Relaxed surfaces of RbHo3C10Al10 (P-3m1)

Miller indices refer to the conventional cell with roughly a = 3.4 Å, c = 31.1 Å. A slab's termination, or an adsorbate's site, needn't be the most stable one. Unless it was free, the lattice is the bulk crystal's, which may come from another functional.

A (0001) slab (20 Al, 20 C, 6 Ho and 2 Rb atoms), relaxed in r2SCAN:
48
Lattice="3.4228 0 0 0 5.9284 0 0 0 46.9655" pbc="T T F"
Rb 0 5.653 8.139
C 1.711 0.982 10.513
Al 0 2.017 10.528
C 0 3.969 10.587
Al 1.711 4.923 10.813
Al 1.711 1.046 12.556
Al 0 3.903 12.596
C 1.711 4.942 13.252
C 0 1.981 13.369
Ho 0 0.006 14.845
Ho 1.711 2.958 14.925
C 1.711 0.98 16.406
C 0 3.951 16.578
Al 0 1.901 17.198
Al 1.711 5.002 17.18
Al 0 3.942 18.967
C 0 1.967 19.188
C 1.711 4.931 19.184
Al 1.711 0.978 19.393
Al 0 2.038 21.189
Al 1.711 4.863 21.172
C 1.711 0.989 21.8
C 0 3.941 21.977
Ho 0 5.923 23.436
Ho 1.711 2.97 23.53
C 1.711 4.952 24.988
C 0 1.975 25.166
Al 1.711 0.927 25.777
Al 0 4.03 25.793
Al 0 1.986 27.573
C 1.711 0.997 27.778
C 0 3.962 27.781
Al 1.711 4.951 27.999
Al 1.711 1.063 29.768
Al 0 3.891 29.785
C 1.711 4.942 30.388
C 0 1.985 30.559
Ho 0 0.006 32.04
Ho 1.711 2.959 32.12
C 1.711 0.983 33.596
C 0 3.95 33.714
Al 0 1.918 34.41
Al 1.711 4.99 34.369
Al 0 3.97 36.152
Al 1.711 0.947 36.437
C 1.711 4.923 36.378
C 0 1.982 36.452
Rb 1.711 3.24 38.826

A (11-20) slab (60 Al, 60 C, 18 Ho and 6 Rb atoms), relaxed in r2SCAN:
144
Lattice="5.9284 0 0 0 31.0655 0 0 0 24.4569" pbc="T T F"
Rb 2.964 15.533 6.811
Ho 2.855 8.543 7.943
C 4.918 12.897 7.943
C 1.011 18.168 7.943
Ho 3.073 22.523 7.943
Ho 2.964 0 8.017
C 0.782 4.289 7.97
C 4.734 7.141 8.03
C 1.194 23.925 8.03
C 5.146 26.776 7.97
Al 4.803 3.837 8.095
Al 0.468 6.167 8.083
C 0.908 10.374 8.142
Al 4.907 10.956 8.089
Al 1.021 20.109 8.089
C 5.021 20.691 8.142
Al 5.46 24.898 8.083
Al 1.126 27.229 8.095
C 4.869 1.774 8.154
Al 0.838 2.395 8.216
Al 0.868 12.434 8.178
Al 5.06 18.631 8.178
Al 5.09 28.67 8.216
C 1.059 29.291 8.154
Rb 0 15.533 9.166
C 1.839 6.925 9.542
Ho 5.858 8.642 9.51
Ho 0.071 22.424 9.51
C 4.089 24.141 9.542
Ho 0 0 9.579
C 1.963 1.475 9.608
Al 1.852 4.551 9.629
Al 3.863 6.298 9.58
C 3.845 10.05 9.612
Al 3.914 12.897 9.622
Al 2.015 18.168 9.622
C 2.084 21.016 9.612
Al 2.065 24.767 9.58
Al 4.076 26.515 9.629
C 3.965 29.591 9.608
C 3.786 4.297 9.697
C 1.97 12.941 9.704
C 3.959 18.125 9.704
C 2.142 26.769 9.697
Al 3.837 2.298 9.836
Al 1.985 10.87 9.771
Al 3.944 20.196 9.771
Al 2.091 28.768 9.836
Al 0.856 6.335 11.339
Al 4.884 10.886 11.33
Al 1.044 20.179 11.33
Al 5.073 24.73 11.339
C 4.894 1.565 11.442
Al 0.904 2.341 11.372
C 0.88 4.327 11.351
Al 4.826 4.51 11.391
C 4.816 6.913 11.404
Ho 2.901 8.576 11.41
C 0.934 10.162 11.439
Al 0.927 12.774 11.392
C 4.884 12.915 11.353
Rb 2.964 15.533 11.353
C 1.044 18.15 11.353
Al 5.001 18.291 11.392
C 4.994 20.904 11.439
Ho 3.028 22.489 11.41
C 1.113 24.152 11.404
Al 1.102 26.555 11.391
C 5.048 26.738 11.351
Al 5.024 28.725 11.372
C 1.034 29.5 11.442
Ho 2.964 0 11.45
Ho 0 0 13.007
C 1.93 1.565 13.015
Ho 5.865 8.576 13.047
C 3.898 10.162 13.018
C 2.03 20.904 13.018
Ho 0.064 22.489 13.047
C 3.999 29.5 13.015
Al 3.868 2.341 13.085
C 3.844 4.327 13.106
Al 1.862 4.51 13.066
Al 3.82 6.335 13.118
C 1.851 6.913 13.053
Al 1.92 10.886 13.127
Al 3.892 12.774 13.065
C 1.92 12.915 13.104
Rb 0 15.533 13.104
C 4.009 18.15 13.104
Al 2.037 18.291 13.065
Al 4.009 20.179 13.127
C 4.077 24.152 13.053
Al 2.109 24.73 13.118
Al 4.066 26.555 13.066
C 2.084 26.738 13.106
Al 2.06 28.725 13.085
Al 0.873 2.298 14.621
Al 5.055 28.768 14.621
Al 4.949 10.87 14.686
Al 0.979 20.196 14.686
C 4.927 1.475 14.849
C 0.822 4.297 14.76
Al 4.816 4.551 14.828
C 0.88 10.05 14.845
Al 0.95 12.897 14.835
C 4.934 12.941 14.753
C 0.995 18.125 14.753
Al 4.979 18.168 14.835
C 5.048 21.016 14.845
Al 1.112 26.515 14.828
C 5.107 26.769 14.76
C 1.001 29.591 14.849
Ho 2.964 0 14.878
Al 0.899 6.298 14.876
C 4.803 6.925 14.915
Ho 2.894 8.642 14.947
Ho 3.035 22.424 14.947
C 1.125 24.141 14.915
Al 5.029 24.767 14.876
Rb 2.964 15.533 15.291
Al 3.803 2.395 16.241
Al 2.126 28.67 16.241
C 1.905 1.774 16.302
C 3.872 10.374 16.315
Al 3.832 12.434 16.279
Al 2.096 18.631 16.279
C 2.056 20.691 16.315
C 4.024 29.291 16.302
Ho 0 0 16.44
Al 1.839 3.837 16.362
Al 3.433 6.167 16.374
C 1.77 7.141 16.427
Al 1.943 10.956 16.368
Al 3.985 20.109 16.368
C 4.159 23.925 16.427
Al 2.496 24.898 16.374
Al 4.09 27.229 16.362
C 3.746 4.289 16.487
Ho 5.819 8.543 16.514
C 1.953 12.897 16.514
C 3.975 18.168 16.514
Ho 0.109 22.523 16.514
C 2.182 26.776 16.487
Rb 0 15.533 17.646

A (01-12) slab (40 Al, 40 C, 12 Ho and 4 Rb atoms), relaxed in r2SCAN with the first 36 atoms held:
96
Lattice="3.4228 0 0 0 31.6261 0 0 0 27.6559" pbc="T T F"
C 1.711 29.877 11.7
Al 0 12.881 11.926
C 1.711 7.064 12.03
Al 1.711 27.22 12.207
C 0 21.246 12.341
Ho 0 0 12.372
C 0 10.38 12.403
Rb 1.711 15.813 12.372
Al 1.711 4.407 12.537
C 1.711 24.562 12.714
Al 0 18.745 12.818
C 1.711 1.749 13.044
Al 0 6.557 13.133
Al 1.711 20.735 13.445
C 0 4.592 13.508
Ho 1.711 8.997 13.673
C 0 13.446 13.83
C 1.711 18.736 13.826
Al 1.711 29.555 13.773
Al 0 2.627 13.883
Ho 0 23.185 13.983
C 1.711 27.59 14.148
Al 0 11.447 14.211
Al 1.711 25.625 14.523
C 0 30.433 14.612
Al 1.711 13.437 14.837
C 0 7.619 14.942
Al 0 27.775 15.119
Ho 1.711 0.556 15.284
C 1.711 10.936 15.315
Rb 0 16.369 15.284
C 1.711 21.802 15.253
Al 0 4.962 15.449
C 0 25.118 15.626
Al 1.711 19.301 15.73
C 0 2.305 15.956
C 0 12.315 8.191
Ho 0 22.024 8.221
Al 1.711 28.394 8.181
C 1.711 26.47 8.425
Al 0 10.432 8.581
Rb 0 15.143 8.719
Al 1.711 24.594 8.752
C 0 29.173 8.815
Al 1.711 12.358 9.066
Al 0 26.822 9.285
C 0 6.199 9.444
Ho 1.711 31.13 9.438
C 1.711 9.867 9.502
C 1.711 20.643 9.483
Al 0 4.237 9.749
C 0 23.843 9.745
Al 1.711 18.602 10.007
C 0 0.99 10.197
Al 1.711 6.016 10.264
C 1.711 3.948 10.6
Ho 0 8.327 10.587
Al 0 20.327 10.58
C 0 18.238 10.814
Al 1.711 1.999 10.923
Al 0 29.024 10.909
C 1.711 12.922 10.976
Ho 1.711 22.688 11.121
Al 1.711 10.872 11.313
C 0 27.022 11.266
Al 0 25.094 11.613
Al 1.711 7.087 16.043
Al 0 21.309 16.343
C 1.711 5.16 16.39
Ho 0 9.493 16.535
Al 1.711 3.158 16.747
C 0 19.26 16.68
Al 0 30.183 16.733
C 1.711 13.944 16.842
Al 1.711 11.854 17.076
Ho 1.711 23.855 17.069
C 0 28.233 17.056
Al 0 26.165 17.392
C 1.711 31.191 17.459
Al 0 13.58 17.649
C 1.711 8.339 17.911
Al 1.711 27.945 17.906
Ho 0 1.052 18.218
C 0 11.539 18.173
C 0 22.315 18.154
C 1.711 25.983 18.212
Al 1.711 5.36 18.371
Al 0 19.824 18.59
C 1.711 3.009 18.841
Al 0 7.587 18.904
Rb 1.711 17.039 18.937
Al 1.711 21.75 19.075
C 0 5.712 19.231
Ho 1.711 10.157 19.435
Al 0 3.787 19.475
C 1.711 19.867 19.465

A (11-21) slab (60 Al, 60 C, 18 Ho and 6 Rb atoms), relaxed in r2SCAN with the first 55 atoms held:
144
Lattice="5.9284 0 0 2.9642 31.1126 0 0 0 26.0653" pbc="T T F"
Al 6.916 19.854 11.153
C 4.94 20.561 11.192
Ho 2.964 22.156 11.28
C 6.916 23.744 11.368
Al 4.94 24.448 11.406
C 4.94 26.445 11.516
Al 6.916 26.445 11.516
Al 4.94 28.442 11.626
C 6.916 29.146 11.665
C 1.976 1.213 11.84
Ho 2.964 30.736 11.753
Al 3.952 1.917 11.879
Al 1.976 3.915 11.989
C 3.952 3.915 11.989
Al 3.952 5.912 12.099
C 1.976 6.616 12.138
Ho 5.928 8.204 12.225
C 3.952 9.798 12.313
Al 1.976 10.506 12.352
Al 3.952 12.341 12.453
C 1.976 12.539 12.464
Rb 5.928 15.133 12.607
C 3.952 17.727 12.75
Al 1.976 17.925 12.761
Al 3.952 19.76 12.862
C 1.976 20.467 12.901
Ho 5.928 22.062 12.989
C 3.952 23.65 13.076
Al 7.905 24.353 13.115
Al 3.952 26.351 13.225
C 7.905 26.351 13.225
Al 7.905 28.348 13.335
C 3.952 29.052 13.374
C 4.94 1.119 13.549
Ho 5.928 30.642 13.462
Al 0.988 1.823 13.588
C 0.988 3.82 13.698
Al 4.94 3.82 13.698
Al 0.988 5.818 13.808
C 4.94 6.521 13.847
Ho 2.964 8.11 13.934
C 0.988 9.704 14.022
Al 4.94 10.412 14.061
Al 6.916 12.246 14.162
C 4.94 12.444 14.173
Rb 2.964 15.039 14.316
C 6.916 17.633 14.459
Al 4.94 17.831 14.47
Al 6.916 19.665 14.571
C 4.94 20.373 14.61
Ho 2.964 21.967 14.698
C 6.916 23.556 14.785
Al 4.94 24.259 14.824
C 4.94 26.257 14.934
Al 6.916 26.257 14.934
Rb 5.711 16.201 7.755
C 4.95 26.641 8.12
C 6.783 24.205 8.201
Al 4.899 24.685 8.241
Al 6.85 26.178 8.247
Ho 2.94 30.821 8.336
Al 5.286 28.481 8.408
C 6.985 29.459 8.385
C 1.958 1.639 8.606
C 3.845 4.105 8.604
Al 3.862 2.192 8.726
Al 1.925 3.668 8.682
Al 3.536 5.964 8.826
C 1.865 6.927 8.826
Ho 5.909 8.321 8.802
C 3.963 10.143 9.078
Al 2.036 10.734 9.095
C 2.048 12.665 9.064
Al 3.926 12.221 9.227
C 3.963 18.008 9.299
Ho 6.111 22.338 9.413
Al 2.091 18.39 9.549
Al 3.912 19.939 9.59
C 2.013 20.495 9.624
C 3.969 23.83 9.75
Al 8.019 24.492 9.722
C 7.942 26.533 9.846
Al 3.949 26.571 9.809
Al 7.897 28.516 9.872
C 3.959 29.277 9.897
Ho 5.897 30.871 9.922
C 4.96 1.209 10.097
Al 0.892 2.005 10.262
C 0.913 4.012 10.324
Al 4.913 4.242 10.264
Al 1.01 6.001 10.348
C 4.91 6.642 10.345
Rb 2.999 15.257 10.342
Ho 2.972 8.343 10.39
C 0.96 9.752 10.567
Al 5.037 10.574 10.711
Al 6.946 12.612 10.712
C 5.006 12.623 10.799
C 6.896 17.807 11.044
Al 4.939 17.969 11.018
Al 4.966 28.284 14.959
C 6.861 29.012 15.159
Al 3.973 1.736 15.329
Ho 2.955 30.521 15.276
C 1.935 1.082 15.379
Al 1.929 3.498 15.426
C 3.863 3.731 15.381
Al 3.866 5.734 15.407
C 1.983 6.535 15.636
Ho 5.913 8.002 15.744
Al 2.052 10.267 15.698
C 3.922 9.441 15.815
C 2.045 12.318 15.882
Al 3.994 12.289 15.903
Al 1.936 17.605 16.218
C 3.89 17.604 16.17
Al 3.875 19.616 16.178
Al 8.161 24.303 16.306
C 2.01 20.462 16.425
Ho 5.914 21.876 16.35
C 3.941 23.266 16.517
Rb 5.968 14.929 16.639
C 7.969 26.174 16.622
Al 3.952 26.634 16.561
Al 7.96 28.113 16.575
C 3.936 28.651 16.653
C 4.815 0.796 16.87
Al 0.556 1.767 16.869
Ho 5.897 30.559 16.897
Al 4.853 4.072 17.027
Al 0.86 5.541 16.975
C 0.845 3.634 17.091
C 4.887 6.13 17.114
Ho 2.941 7.89 17.346
C 0.996 9.642 17.315
Al 4.995 10.234 17.354
Al 6.86 11.726 17.351
C 4.989 12.157 17.607
Al 4.972 17.991 17.731
Al 6.868 19.516 17.848
C 6.845 17.592 17.895
C 4.941 20.141 17.858
Ho 3.25 21.689 18.085
Rb 3.231 13.659 19.287

A (11-21) slab (60 Al, 60 C, 18 Ho and 6 Rb atoms), relaxed in r2SCAN with the first 55 atoms held:
144
Lattice="5.9284 0 0 2.9642 31.1126 0 0 0 26.0652" pbc="T T F"
C 4.94 26.633 11.131
Al 6.916 26.633 11.131
Al 4.94 28.63 11.241
C 6.916 29.335 11.28
Ho 2.964 30.924 11.368
C 1.976 1.401 11.455
Al 3.952 2.106 11.494
Al 1.976 4.103 11.604
C 3.952 4.103 11.604
Al 3.952 6.1 11.714
C 1.976 6.804 11.753
Ho 5.928 8.392 11.84
C 3.952 9.987 11.928
Al 1.976 10.694 11.967
Al 3.952 12.529 12.068
C 1.976 12.727 12.079
Rb 5.928 15.321 12.222
C 3.952 17.915 12.365
Al 1.976 18.113 12.376
Al 3.952 19.948 12.477
C 1.976 20.655 12.516
Ho 5.928 22.25 12.604
C 3.952 23.838 12.691
Al 7.905 24.542 12.73
Al 3.952 26.539 12.84
C 7.905 26.539 12.84
Al 7.905 28.536 12.95
C 3.952 29.24 12.989
Ho 5.928 30.83 13.076
C 4.94 1.307 13.164
Al 0.988 2.011 13.203
C 0.988 4.009 13.313
Al 4.94 4.009 13.313
Al 0.988 6.006 13.423
C 4.94 6.71 13.462
Ho 2.964 8.298 13.549
C 0.988 9.892 13.637
Al 4.94 10.6 13.676
Al 6.916 12.435 13.777
C 4.94 12.633 13.788
Rb 2.964 15.227 13.931
C 6.916 17.821 14.074
Al 4.94 18.019 14.085
Al 6.916 19.854 14.186
C 4.94 20.561 14.225
Ho 2.964 22.156 14.312
C 6.916 23.744 14.4
Al 4.94 24.448 14.439
C 4.94 26.445 14.549
Al 6.916 26.445 14.549
Al 4.94 28.442 14.659
C 6.916 29.146 14.698
Ho 2.964 30.736 14.785
C 1.976 1.213 14.873
Al 3.952 1.917 14.912
Rb 6.134 15.064 7.527
Ho 0.211 0.093 7.983
C 1.95 1.412 8.155
C 3.829 4.28 8.208
Al 3.619 2.385 8.255
Al 1.917 4.73 8.321
Ho 5.904 8.582 8.421
Al 3.845 6.181 8.514
C 1.942 6.766 8.452
C 3.961 10.291 8.649
C 2.027 12.846 8.639
Al 2.033 10.905 8.672
Al 3.906 12.383 8.825
C 3.86 18.178 8.954
Al 1.976 18.602 9.15
Al 3.861 20.094 9.184
C 7.864 20.726 9.227
Ho 5.936 22.404 9.178
C 3.961 24.231 9.392
C 7.979 26.712 9.446
Al 7.987 24.782 9.493
Al 3.966 26.263 9.494
C 4.937 1.528 9.627
C 3.914 29.629 9.566
Ho 5.911 31.008 9.707
Al 1.021 2.216 9.762
Al 8.163 28.581 9.774
Al 4.905 4.033 9.864
C 0.917 4.191 9.909
C 4.959 6.997 9.966
Ho 2.956 8.499 10.024
Rb 2.992 15.458 10.018
Al 0.922 6.205 10.107
C 0.958 9.926 10.115
Al 5.013 10.742 10.325
Al 6.96 12.765 10.342
C 5.009 12.797 10.368
Al 4.894 18.06 10.618
C 6.841 18.038 10.672
C 4.954 20.916 10.73
Al 6.833 20.074 10.847
Ho 2.955 22.333 10.789
C 6.877 23.879 10.895
Al 4.961 24.601 11.108
C 3.91 3.915 14.996
Al 1.967 3.963 15.043
Al 3.953 5.893 15.175
C 1.956 6.593 15.238
Al 2.069 10.485 15.318
Ho 5.941 8.232 15.391
C 3.928 9.663 15.368
C 2.038 12.536 15.456
Al 3.978 12.5 15.537
C 3.896 17.718 15.754
Al 1.951 17.774 15.808
Al 3.864 19.788 15.839
C 2.009 20.586 15.974
Ho 5.914 22.017 16.145
Rb 5.911 15.079 16.182
C 3.967 23.661 16.167
Al 7.884 24.374 16.191
C 7.947 26.359 16.217
Al 3.95 26.218 16.258
Al 8.035 28.398 16.341
C 3.972 29.109 16.315
Al 0.893 1.905 16.392
C 4.945 1.35 16.48
Al 4.922 3.436 16.616
Al 0.619 5.687 16.627
C 0.914 3.808 16.707
Ho 6.09 30.546 16.655
C 4.851 6.626 16.776
C 1 9.882 16.896
Al 5.003 10.468 16.944
Ho 2.955 8.035 16.963
Al 6.887 11.962 16.975
C 5.007 12.386 17.185
Al 5.02 18.144 17.285
C 6.895 17.686 17.503
Al 6.883 19.633 17.453
C 4.956 20.189 17.463
Ho 2.969 22.084 17.732
C 7.002 23.433 17.693
Al 5.31 24.406 17.682
Al 6.853 26.716 17.814
Al 4.89 28.195 17.796
C 6.777 28.684 17.849
C 4.954 26.245 17.945
Rb 2.753 15.648 18.786

A (10-13) slab (40 Al, 40 C, 12 Ho and 4 Rb atoms), relaxed in r2SCAN with the first 37 atoms held:
96
Lattice="3.4228 0 0 1.7114 32.3132 0 0 0 27.9497" pbc="T T F"
Al 1.711 2.228 11.833
Ho 3.423 6.63 12.065
Al 3.423 0.033 12.232
Al 1.711 10.885 12.255
C 1.711 25.462 12.317
C 3.423 22.59 12.523
Ho 3.423 29.866 12.55
C 1.711 4.829 12.577
C 3.423 1.956 12.783
Al 3.423 16.534 12.845
Al 1.711 27.385 12.868
Ho 1.711 20.789 13.035
Al 3.423 3.879 13.333
Al 3.423 25.19 13.267
C 3.423 18.981 13.545
Al 1.711 8.575 13.649
C 1.711 16.071 13.74
C 1.711 31.125 13.938
Rb 3.423 13.301 13.975
C 3.423 27.791 14.012
C 1.711 10.532 14.21
Al 1.711 18.028 14.3
C 3.423 7.621 14.404
Al 3.423 22.724 14.616
Al 3.423 1.412 14.683
Ho 1.711 5.814 14.915
Al 3.423 10.069 15.105
Al 3.423 31.531 15.082
C 3.423 24.647 15.167
C 3.423 4.013 15.427
C 1.711 21.774 15.372
Ho 1.711 29.05 15.4
C 1.711 1.141 15.633
Al 1.711 15.718 15.694
Al 3.423 26.57 15.717
Ho 3.423 19.973 15.885
Al 1.711 24.375 16.117
Rb 3.423 12.957 6.326
Al 1.711 10.036 8.202
C 1.711 11.948 8.462
C 3.423 29.596 8.551
C 3.423 9.021 8.657
Ho 1.711 7.309 9.151
Al 3.423 3.487 9.266
Al 3.423 24.378 9.255
Al 1.711 0.878 9.43
Al 3.423 11.695 9.411
C 3.423 26.231 9.575
Ho 1.711 30.659 9.559
C 1.711 23.281 9.681
C 3.423 5.486 9.761
C 1.711 2.845 9.885
Al 3.423 28.163 9.946
Ho 3.423 21.619 10.133
Al 1.711 17.703 10.27
Al 1.711 26.202 10.469
Al 1.711 4.743 10.607
Rb 1.711 14.381 10.591
Al 3.423 9.32 10.764
C 3.423 16.998 10.843
C 1.711 19.716 10.752
C 3.423 32.047 11.125
C 1.711 28.564 11.164
C 3.423 11.27 11.341
C 1.711 8.353 11.478
Al 3.423 18.963 11.537
Al 1.711 23.556 11.767
Al 1.711 3.045 16.184
Al 3.423 7.63 16.41
C 1.711 18.266 16.44
C 3.423 15.353 16.567
C 1.711 26.889 16.82
C 3.423 30.358 16.786
C 3.423 9.578 17.089
C 1.711 6.872 17.18
Al 3.423 17.287 17.19
Al 1.711 21.862 17.344
Al 1.711 0.4 17.48
Al 1.711 8.887 17.662
Rb 1.712 12.176 17.722
Ho 3.423 4.981 17.821
Al 1.711 30.758 18.001
C 1.711 23.784 18.072
C 3.423 21.151 18.17
C 1.711 3.322 18.266
C 3.423 0.375 18.371
Ho 3.423 28.273 18.391
Al 3.423 14.905 18.51
Al 1.711 25.738 18.503
Al 3.423 2.224 18.697
Al 3.423 23.109 18.681
Ho 1.711 19.278 18.813
C 1.711 14.721 19.317
C 3.423 17.645 19.286
C 1.711 29.328 19.402
Al 1.711 16.571 19.749
